Relaxed structures from a DFT study of Sb on Ga's site at the coherent twin boundary on (111) in GaAs (F-43m); a rotation twin

They can include metastable forms, forms that only their symmetry keeps from distorting, and reference structures, such as a clean host or a free molecule. Many lattices were held, and may come from another functional. Learned potentials proposed many of the starting structures, and made any amorphous part.

A periodic cell with the fault and a point defect at one site (120 As, 119 Ga and 1 Sb atoms), relaxed in r2SCAN:
240
Lattice="12.0318 -6.9465 0 0 13.8931 0 0 0 32.7749" pbc="T T T"
Ga -0.001 0 -0.003
Ga 4.012 0 -0.002
Ga 2.005 3.475 -0.002
As 9.976 -3.444 2.395
As 8.016 0.007 2.442
As 12.027 -0.007 2.443
As 6.065 3.502 2.394
As 10.034 3.474 2.442
As 4.014 6.939 2.442
As 8.026 6.953 2.442
As 2.005 10.362 2.395
As 6.007 10.42 2.443
As 0.002 0.002 2.46
As 4.009 0.001 2.461
As 2.005 3.472 2.461
Ga 11.963 -4.591 3.226
Ga 4.079 2.355 3.227
Ga 2.005 12.656 3.227
Ga 6.016 -1.158 3.26
Ga 10.017 -1.15 3.259
Ga 8.032 2.32 3.258
Ga 12.029 2.304 3.26
Ga 2.005 5.79 3.26
Ga 6.025 5.797 3.258
Ga 10.026 5.789 3.26
Ga 4.012 9.251 3.259
Ga 8.01 9.266 3.26
Sb 2.005 1.158 5.409
As 11.779 -4.486 5.706
As 6.022 -1.162 5.72
As 10.005 -1.14 5.717
As 8.047 2.326 5.715
As 12.025 2.289 5.718
As 4.261 2.461 5.707
As 2.005 5.798 5.72
As 6.037 5.808 5.716
As 10.018 5.785 5.72
As 4.014 9.236 5.717
As 7.994 9.271 5.718
As 2.003 12.447 5.706
Ga 8.023 -2.317 6.562
Ga 12.014 -2.22 6.607
Ga 6.109 1.126 6.607
Ga 10.025 1.157 6.552
Ga 8.018 4.63 6.562
Ga 11.955 4.569 6.608
Ga 4.029 4.729 6.606
Ga 2.004 8.108 6.562
Ga 6.013 8.105 6.552
Ga 9.933 8.071 6.609
Ga 4.083 11.516 6.608
As 2.004 1.159 8.741
As 8.027 -2.319 9.025
As 10.025 1.158 9.018
As 8.013 4.628 9.025
As 2.004 8.112 9.025
As 6.015 8.105 9.018
As 10.035 -5.788 9.052
As 4.005 -2.307 9.052
As 6.007 1.158 9.05
As 0.003 4.624 9.051
As 4.005 4.625 9.05
As 0.003 11.586 9.051
Ga 6.023 -1.162 9.849
Ga 10.03 -1.157 9.846
Ga 2.004 -1.046 9.796
Ga 0.096 2.261 9.796
Ga 3.914 2.261 9.793
Ga 8.018 2.312 9.846
Ga 12.027 2.32 9.846
Ga 2.003 5.799 9.849
Ga 6.01 5.79 9.846
Ga 10.017 5.784 9.85
Ga 4.011 9.266 9.846
Ga 8.022 9.258 9.846
As 8.02 -4.631 12.296
As 6.015 -1.157 12.301
As 10.026 -1.156 12.296
As 2.005 -1.149 12.264
As 0.006 2.312 12.264
As 4.004 2.312 12.262
As 8.022 2.316 12.296
As 2.005 5.789 12.301
As 6.017 5.79 12.297
As 10.026 5.79 12.301
As -0.001 9.262 12.296
As 4.011 9.261 12.296
Ga 6.016 -3.472 13.112
Ga 10.037 -3.479 13.095
Ga 0.008 0.005 13.101
Ga 4.001 0.006 13.101
Ga 8.021 0 13.113
Ga 2.006 3.463 13.101
Ga 6.005 3.467 13.095
Ga 10.026 3.474 13.113
Ga 0.001 6.947 13.113
Ga 4.01 6.947 13.113
Ga 8.021 6.947 13.113
Ga 2.005 10.432 13.095
As 10.028 -3.475 15.555
As 0 0 15.558
As 4.01 0 15.558
As 8.021 0 15.566
As 2.005 3.472 15.558
As 6.012 3.471 15.554
As 10.026 3.472 15.566
As -0.001 6.946 15.566
As 4.011 6.946 15.567
As 8.02 6.946 15.567
As 2.005 10.422 15.554
As 6.015 10.418 15.566
Ga 10.028 -5.789 16.377
Ga 4.009 -2.315 16.376
Ga 8.023 -2.318 16.377
Ga 2.005 1.157 16.377
Ga 6.013 1.157 16.377
Ga 10.026 1.157 16.383
Ga 0 4.629 16.377
Ga 4.01 4.628 16.377
Ga 8.018 4.628 16.376
Ga 2.005 8.107 16.377
Ga 6.016 8.104 16.383
Ga 0.001 11.578 16.377
As 10.027 -5.789 18.833
As 4.01 -2.316 18.832
As 8.022 -2.317 18.833
As 2.005 1.156 18.833
As 6.015 1.157 18.833
As 10.026 1.156 18.838
As 0 4.629 18.833
As 4.011 4.629 18.833
As 8.021 4.629 18.832
As 2.005 8.104 18.833
As 6.016 8.103 18.837
As 0 11.576 18.833
Ga 6.016 -1.16 19.648
Ga 0 2.314 19.649
Ga 4.01 2.314 19.649
Ga 2.006 5.788 19.648
Ga 10.027 5.788 19.648
Ga 4.011 9.262 19.65
Ga 2.005 12.734 19.649
Ga 8.022 -4.632 19.651
Ga 10.027 -1.16 19.65
Ga 8.02 2.315 19.651
Ga 6.017 5.786 19.65
Ga 0.001 9.261 19.651
As 8.023 -4.632 22.105
As 2.006 -1.159 22.103
As 6.017 -1.159 22.103
As 10.028 -1.159 22.104
As 0.001 2.315 22.103
As 4.012 2.314 22.103
As 8.021 2.315 22.105
As 2.006 5.788 22.103
As 6.017 5.787 22.105
As 10.027 5.788 22.103
As 0.002 9.262 22.105
As 4.012 9.262 22.104
Ga 6.017 -3.475 22.925
Ga 10.028 -3.475 22.927
Ga 0.001 -0.001 22.925
Ga 4.011 -0.001 22.924
Ga 8.022 -0.002 22.925
Ga 2.006 3.471 22.925
Ga 6.016 3.471 22.928
Ga 10.027 3.472 22.925
Ga 0.001 6.946 22.926
Ga 4.011 6.946 22.925
Ga 8.022 6.945 22.925
Ga 2.006 10.419 22.927
As 6.019 -3.474 25.394
As 10.029 -3.473 25.397
As 0.004 0.001 25.393
As 4.011 0.001 25.393
As 8.024 -0.001 25.394
As 2.008 3.472 25.393
As 6.017 3.473 25.397
As 10.029 3.473 25.394
As 0.003 6.947 25.394
As 4.013 6.947 25.394
As 8.023 6.946 25.394
As 2.008 10.421 25.397
Ga 8.024 -4.632 26.214
Ga 2.007 -1.156 26.215
Ga 6.016 -1.157 26.208
Ga 10.03 -1.157 26.214
Ga 0.003 2.315 26.215
Ga 4.012 2.315 26.215
Ga 8.023 2.315 26.213
Ga 2.008 5.787 26.208
Ga 6.018 5.789 26.213
Ga 10.032 5.79 26.208
Ga 0.002 9.262 26.213
Ga 4.014 9.263 26.213
As 8.023 -4.631 28.668
As 2.008 -1.155 28.67
As 6.014 -1.155 28.659
As 10.028 -1.157 28.668
As 0.004 2.316 28.67
As 4.011 2.315 28.67
As 8.023 2.316 28.667
As 2.007 5.785 28.66
As 6.018 5.79 28.668
As 10.033 5.792 28.659
As 0.002 9.263 28.668
As 4.012 9.263 28.668
Ga 10.03 -5.789 29.483
Ga 4.013 -2.313 29.484
Ga 8.016 -2.311 29.473
Ga 2.007 1.159 29.494
Ga 6.017 1.157 29.484
Ga 10.028 1.159 29.485
Ga 0.003 4.632 29.485
Ga 4.011 4.631 29.484
Ga 8.03 4.636 29.471
Ga 2.007 8.097 29.473
Ga 6.018 8.105 29.485
Ga 0.002 11.58 29.484
As 10.029 -5.787 31.94
As 4.009 -2.314 31.94
As 8.006 -2.306 31.925
As 6.014 1.159 31.94
As 10.027 1.158 31.942
As 0 4.63 31.941
As 4.01 4.629 31.94
As 8.038 4.641 31.924
As 2.006 8.086 31.925
As 6.017 8.104 31.942
As 0.003 11.579 31.94
As 2.005 1.158 31.954
Ga 10.008 -3.462 32.725
Ga 6.035 3.485 32.724
Ga 2.006 10.398 32.725
Ga 8.019 0.004 32.758
Ga 12.03 -0.003 32.759
Ga 10.031 3.474 32.758
Ga 4.013 6.943 32.758
Ga 8.025 6.951 32.758
Ga 6.012 10.42 32.759

A periodic cell with the fault and a point defect at one site (120 As, 119 Ga and 1 Sb atoms), relaxed in r2SCAN:
240
Lattice="12.0318 -6.9465 0 0 13.8931 0 0 0 32.7749" pbc="T T T"
As 6.007 -3.468 2.423
As 10.014 -3.468 2.418
As 4.03 0.037 2.431
As 8.015 0.002 2.438
As 2.047 3.472 2.431
As 6.007 3.469 2.442
As 10.026 3.471 2.43
As 0 6.937 2.423
As 4.009 6.941 2.438
As 8.019 6.947 2.431
As 12.024 6.942 2.424
As 2.004 10.406 2.418
Ga 10.023 -1.154 3.247
Ga 2.029 -1.149 3.161
Ga 0.019 2.332 3.162
Ga 12.025 2.302 3.235
Ga 4.012 9.257 3.247
Ga 8.006 9.264 3.235
Ga 6.007 -1.16 3.257
Ga 8.016 2.323 3.254
Ga 1.999 5.783 3.257
Ga 6.019 5.781 3.255
Ga 10.018 5.784 3.253
Ga 4.031 2.328 3.379
As 11.865 -4.492 5.613
As 2.043 12.522 5.612
As 10.005 -1.169 5.706
As 6.025 -1.116 5.713
As 11.993 2.212 5.686
As 7.996 2.316 5.705
As 2.046 5.775 5.713
As 6.004 5.767 5.706
As 10.031 5.791 5.706
As 3.99 9.249 5.706
As 7.912 9.28 5.686
As 3.79 2.188 5.793
Ga 7.999 -2.309 6.535
Ga 9.971 1.132 6.534
Ga 5.918 1.24 6.48
Ga 4.033 4.505 6.48
Ga 12.008 4.503 6.492
Ga 8.018 4.629 6.517
Ga 2 8.082 6.535
Ga 5.966 8.07 6.534
Ga 9.903 8.148 6.492
Ga 4.092 -2.345 6.56
Ga 0.015 4.716 6.56
Sb 0.944 0.545 7.01
As 10.036 -5.766 8.981
As 4.028 -2.305 9.022
As 8.031 -2.304 9.005
As 6.06 1.166 8.97
As 10.045 1.164 9.004
As 0.018 4.641 9.023
As 8.037 4.64 8.991
As 4.04 4.665 8.97
As 2.021 8.107 9.004
As 6.031 8.117 9.004
As 0.025 11.575 8.981
As 2.09 1.206 9.241
Ga 8.035 -4.616 9.828
Ga 6.034 -1.136 9.829
Ga 10.035 -1.147 9.829
Ga 8.044 2.325 9.819
Ga 2.034 5.793 9.829
Ga 6.036 5.804 9.819
Ga 10.046 5.8 9.794
Ga 0.02 9.266 9.828
Ga 4.025 9.264 9.829
Ga 12.018 -4.606 9.898
Ga 4.158 2.401 9.856
Ga 2.021 12.71 9.898
As 8.027 -4.624 12.284
As 12.025 -4.614 12.335
As 10.034 -1.151 12.285
As 6.031 -1.15 12.282
As 4.034 2.329 12.306
As 8.033 2.326 12.277
As 2.021 5.797 12.283
As 6.031 5.793 12.277
As 10.041 5.796 12.259
As 0.01 9.263 12.284
As 4.021 9.265 12.285
As 2.017 12.72 12.335
Ga 6.023 -3.467 13.101
Ga 10.015 -3.457 13.126
Ga 0.001 0 13.112
Ga 4.031 0.005 13.109
Ga 8.033 0.013 13.101
Ga 2.021 3.488 13.109
Ga 6.04 3.486 13.119
Ga 10.038 3.482 13.093
Ga 0.01 6.949 13.101
Ga 4.028 6.949 13.102
Ga 8.036 6.951 13.094
Ga 2.014 10.401 13.126
As 6.025 -3.467 15.557
As 10.029 -3.464 15.575
As 0.007 0.003 15.565
As 4.023 0.006 15.563
As 8.032 0.008 15.557
As 2.018 3.48 15.563
As 6.033 3.482 15.57
As 10.038 3.481 15.551
As 0.011 6.95 15.557
As 4.023 6.951 15.557
As 8.034 6.951 15.552
As 2.016 10.416 15.575
Ga 10.033 -5.784 16.38
Ga 4.021 -2.311 16.379
Ga 8.024 -2.305 16.384
Ga 2.014 1.162 16.376
Ga 6.029 1.164 16.38
Ga 10.037 1.165 16.373
Ga 0.01 4.637 16.379
Ga 4.023 4.638 16.38
Ga 8.038 4.639 16.38
Ga 2.016 8.101 16.384
Ga 6.028 8.109 16.373
Ga 0.008 11.58 16.38
As 10.033 -5.785 18.834
As 4.019 -2.311 18.833
As 8.026 -2.309 18.836
As 2.013 1.162 18.831
As 6.024 1.162 18.833
As 10.035 1.163 18.828
As 0.008 4.635 18.833
As 4.019 4.636 18.834
As 8.032 4.637 18.834
As 2.014 8.105 18.836
As 6.025 8.108 18.828
As 0.007 11.581 18.834
Ga 8.027 -4.627 19.65
Ga 2.012 -1.154 19.649
Ga 10.034 -1.152 19.648
Ga 0.007 2.319 19.649
Ga 4.018 2.319 19.648
Ga 8.03 2.32 19.648
Ga 6.025 5.793 19.649
Ga 0.007 9.264 19.649
Ga 4.019 9.265 19.648
Ga 6.022 -1.153 19.653
Ga 2.013 5.791 19.653
Ga 10.035 5.793 19.652
As 8.027 -4.628 22.102
As 2.011 -1.154 22.102
As 6.021 -1.154 22.104
As 10.033 -1.154 22.101
As 0.006 2.318 22.102
As 4.016 2.319 22.101
As 8.028 2.319 22.101
As 2.011 5.791 22.105
As 6.022 5.792 22.101
As 10.033 5.792 22.103
As 0.006 9.265 22.102
As 4.017 9.265 22.101
Ga 6.021 -3.471 22.925
Ga 10.032 -3.47 22.924
Ga 0.005 0.003 22.926
Ga 4.015 0.004 22.925
Ga 8.027 0.003 22.925
Ga 2.011 3.475 22.925
Ga 6.021 3.476 22.924
Ga 10.032 3.476 22.925
Ga 0.005 6.949 22.925
Ga 4.017 6.95 22.925
Ga 8.027 6.95 22.925
Ga 2.011 10.423 22.924
As 6.02 -3.471 25.392
As 10.031 -3.471 25.392
As 0.004 0.002 25.392
As 4.014 0.003 25.392
As 8.026 0.003 25.392
As 2.01 3.475 25.391
As 6.02 3.476 25.391
As 10.031 3.475 25.392
As 0.004 6.949 25.392
As 4.015 6.949 25.392
As 8.026 6.949 25.392
As 2.01 10.422 25.392
Ga 8.026 -4.628 26.211
Ga 2.009 -1.155 26.21
Ga 6.02 -1.155 26.209
Ga 10.031 -1.155 26.211
Ga 0.004 2.318 26.21
Ga 4.015 2.318 26.211
Ga 8.026 2.319 26.211
Ga 2.01 5.79 26.21
Ga 6.021 5.791 26.211
Ga 10.031 5.791 26.211
Ga 0.005 9.264 26.211
Ga 4.015 9.265 26.211
As 8.023 -4.629 28.664
As 2.007 -1.156 28.662
As 6.016 -1.155 28.661
As 10.029 -1.156 28.664
As 0.003 2.316 28.662
As 4.014 2.317 28.663
As 8.024 2.318 28.663
As 2.008 5.788 28.661
As 6.019 5.79 28.662
As 10.027 5.789 28.663
As 0.002 9.263 28.663
As 4.013 9.264 28.664
Ga 10.029 -5.788 29.477
Ga 4.012 -2.313 29.479
Ga 8.021 -2.312 29.476
Ga 2.008 1.16 29.48
Ga 6.02 1.161 29.48
Ga 10.028 1.159 29.481
Ga 0.003 4.631 29.479
Ga 4.015 4.633 29.48
Ga 8.023 4.632 29.483
Ga 2.008 8.103 29.476
Ga 6.018 8.105 29.481
Ga 0.002 11.579 29.477
As 10.026 -5.788 31.931
As 4.007 -2.31 31.933
As 8.015 -2.31 31.929
As 2.01 1.16 31.934
As 6.02 1.162 31.933
As 10.027 1.158 31.935
As 0.003 4.625 31.933
As 4.016 4.633 31.933
As 8.019 4.63 31.937
As 2.007 8.096 31.929
As 6.016 8.105 31.936
As 0 11.577 31.931
Ga 6.01 -3.47 32.744
Ga 10.018 -3.468 32.738
Ga 0.002 0.002 32.741
Ga 0 6.94 32.744
Ga 2.005 10.411 32.738
Ga 4.018 0.008 32.755
Ga 8.021 0.003 32.757
Ga 2.015 3.476 32.755
Ga 6.015 3.473 32.765
Ga 10.027 3.475 32.751
Ga 4.012 6.945 32.757
Ga 8.023 6.946 32.751

A periodic cell with the fault and a point defect at one site (120 As, 119 Ga and 1 Sb atoms), relaxed in r2SCAN:
240
Lattice="12.0318 -6.9465 0 0 13.8931 0 0 0 32.7749" pbc="T T T"
As 6.015 -3.474 2.429
As 10.001 -3.458 2.388
As 4.018 -0.004 2.427
As 8.021 0.002 2.429
As 2.008 3.477 2.428
As 6.044 3.487 2.391
As 10.033 3.472 2.43
As 0.002 6.942 2.429
As 4.015 6.942 2.429
As 8.027 6.947 2.429
As 2.008 10.387 2.39
As -0.001 13.889 2.429
Ga 8.021 -4.63 3.247
Ga 12.001 -4.613 3.183
Ga 10.026 -1.156 3.246
Ga 4.044 2.331 3.187
Ga 8.027 2.317 3.247
Ga 6.023 5.789 3.247
Ga 0.004 9.256 3.247
Ga 4.014 9.257 3.246
Ga 2.009 12.697 3.185
Ga 6.022 -1.161 3.253
Ga 2.009 5.791 3.254
Ga 10.027 5.785 3.254
As 11.82 -4.506 5.609
As 4.217 2.43 5.617
As 2.011 12.492 5.613
As 6.015 -1.157 5.711
As 10.002 -1.134 5.703
As 8.056 2.326 5.704
As 12.028 2.278 5.704
As 2.009 5.783 5.711
As 6.045 5.809 5.704
As 10.035 5.789 5.711
As 4.021 9.225 5.703
As 7.99 9.272 5.704
Ga 8.021 -2.315 6.537
Ga 11.999 -2.261 6.538
Ga 6.081 1.159 6.54
Ga 10.028 1.157 6.539
Ga 8.029 4.632 6.537
Ga 12.009 4.573 6.538
Ga 4.048 4.681 6.54
Ga 2.009 8.098 6.537
Ga 6.018 8.101 6.538
Ga 9.966 8.107 6.537
Ga 4.044 11.519 6.539
Sb 2.002 1.157 6.583
As 10.029 -5.787 9.007
As 8.024 -2.316 9.007
As 6.023 1.159 9.009
As 10.03 1.156 9.011
As 0 4.63 9.008
As 4.017 4.631 9.009
As 8.024 4.629 9.007
As 2.009 8.103 9.007
As 6.02 8.103 9.011
As 0.005 11.573 9.008
As 4.013 11.572 9.009
As 2.013 1.156 9.371
Ga 8.022 -4.631 9.833
Ga 6.019 -1.16 9.83
Ga 10.027 -1.158 9.834
Ga 8.029 2.315 9.835
Ga 2.007 5.788 9.83
Ga 6.022 5.789 9.835
Ga 10.029 5.787 9.828
Ga 0.003 9.257 9.834
Ga 4.015 9.256 9.835
Ga 11.993 -4.608 9.897
Ga 4.06 2.341 9.899
Ga 2.009 12.683 9.898
As 8.02 -4.627 12.289
As 12.006 -4.615 12.336
As 6.017 -1.158 12.283
As 10.023 -1.158 12.289
As 4.043 2.332 12.337
As 8.027 2.319 12.29
As 2.007 5.786 12.284
As 6.024 5.788 12.29
As 10.03 5.789 12.283
As 0.005 9.256 12.289
As 4.01 9.256 12.289
As 2.008 12.701 12.337
Ga 10.007 -3.461 13.14
Ga 4.014 -0.002 13.11
Ga 8.021 0.003 13.102
Ga 2.008 3.474 13.11
Ga 6.041 3.485 13.142
Ga 10.033 3.472 13.102
Ga -0.001 6.942 13.104
Ga 4.015 6.942 13.102
Ga 8.025 6.95 13.102
Ga 2.007 10.393 13.141
Ga 6.013 10.418 13.103
Ga 0.001 13.891 13.109
As 6.015 -3.473 15.559
As 10.015 -3.467 15.586
As 4.013 -0.001 15.564
As 8.02 0.001 15.559
As 2.006 3.475 15.564
As 6.03 3.48 15.588
As 10.029 3.474 15.559
As 0 6.944 15.559
As 4.012 6.944 15.559
As 8.024 6.947 15.559
As 2.006 10.405 15.587
As -0.001 13.891 15.564
Ga 10.025 -5.789 16.382
Ga 8.011 -2.31 16.39
Ga 2.006 1.157 16.377
Ga 6.018 1.158 16.382
Ga 10.027 1.157 16.375
Ga -0.001 4.632 16.382
Ga 4.012 4.631 16.382
Ga 8.033 4.637 16.391
Ga 2.006 8.091 16.39
Ga 6.016 8.104 16.375
Ga 0 11.575 16.382
Ga 4.012 11.575 16.382
As 4.011 -2.316 18.835
As 8.016 -2.313 18.841
As 2.005 1.157 18.832
As 6.016 1.157 18.835
As 10.026 1.157 18.83
As 0 4.631 18.835
As 4.01 4.631 18.835
As 8.027 4.634 18.841
As 2.005 8.097 18.841
As 6.016 8.104 18.83
As 10.026 8.103 18.835
As -0.001 11.576 18.835
Ga 8.019 -4.631 19.649
Ga 2.005 -1.159 19.648
Ga 10.025 -1.158 19.648
Ga -0.001 2.314 19.648
Ga 4.011 2.315 19.648
Ga 8.021 2.315 19.649
Ga 6.016 5.789 19.649
Ga -0.001 9.26 19.649
Ga 4.01 9.26 19.649
Ga 6.012 -1.157 19.656
Ga 2.004 5.785 19.656
Ga 10.03 5.79 19.656
As 8.021 -4.632 22.101
As 2.005 -1.159 22.1
As 6.014 -1.158 22.106
As 10.027 -1.158 22.101
As 0 2.315 22.1
As 4.011 2.315 22.1
As 8.021 2.315 22.101
As 2.006 5.786 22.106
As 6.016 5.788 22.101
As 10.028 5.788 22.106
As 0 9.26 22.101
As 4.011 9.261 22.101
Ga 10.026 -3.474 22.922
Ga 0.001 0 22.923
Ga 4.008 0.001 22.923
Ga 8.021 0 22.923
Ga 2.005 3.469 22.923
Ga 6.016 3.473 22.923
Ga 10.027 3.471 22.923
Ga -0.001 6.945 22.923
Ga 4.011 6.946 22.923
Ga 8.021 6.946 22.923
Ga 2.005 10.419 22.923
Ga 6.015 10.418 22.923
As 6.017 -3.474 25.389
As 10.028 -3.474 25.39
As 0.004 0.001 25.388
As 4.01 0.001 25.388
As 8.023 0 25.389
As 2.007 3.47 25.388
As 6.017 3.473 25.391
As 10.028 3.472 25.389
As 0.001 6.946 25.389
As 4.013 6.946 25.389
As 8.022 6.946 25.389
As 2.007 10.419 25.39
Ga 8.023 -4.632 26.207
Ga 2.007 -1.158 26.208
Ga 6.015 -1.157 26.2
Ga 10.028 -1.158 26.208
Ga 0.002 2.315 26.208
Ga 4.012 2.315 26.208
Ga 8.023 2.315 26.207
Ga 2.007 5.786 26.201
Ga 6.018 5.789 26.208
Ga 10.03 5.789 26.201
Ga 0.001 9.261 26.208
Ga 4.013 9.262 26.207
As 6.014 -1.156 28.649
As 2.008 5.782 28.65
As 10.034 5.79 28.65
As 8.023 -4.632 28.659
As 2.008 -1.159 28.66
As 10.028 -1.158 28.659
As 0.003 2.314 28.66
As 4.012 2.314 28.66
As 8.024 2.315 28.659
As 6.019 5.788 28.659
As 0.003 9.26 28.66
As 4.014 9.26 28.659
Ga 10.029 -5.791 29.472
Ga 4.015 -2.317 29.472
Ga 8.016 -2.312 29.463
Ga 2.008 1.157 29.477
Ga 6.019 1.157 29.472
Ga 10.029 1.157 29.477
Ga 0.003 4.631 29.472
Ga 4.013 4.631 29.472
Ga 8.031 4.634 29.464
Ga 2.009 8.095 29.464
Ga 6.019 8.104 29.477
Ga 0.002 11.577 29.472
As 10.029 -5.789 31.925
As 8.008 -2.307 31.913
As 2.008 1.156 31.933
As 6.019 1.158 31.925
As 10.03 1.157 31.933
As 0.001 4.629 31.925
As 4.015 4.629 31.926
As 8.038 4.638 31.915
As 2.008 8.086 31.914
As 6.019 8.103 31.933
As 0.004 11.575 31.926
As 4.012 11.575 31.925
Ga 6.015 -3.473 32.746
Ga 10.01 -3.464 32.717
Ga 4.016 -0.002 32.745
Ga 8.021 0.002 32.746
Ga 2.008 3.474 32.745
Ga 6.036 3.482 32.719
Ga 10.033 3.473 32.747
Ga 0.003 6.941 32.746
Ga 4.015 6.942 32.747
Ga 8.027 6.948 32.747
Ga 2.008 10.398 32.719
Ga 0.001 13.891 32.745
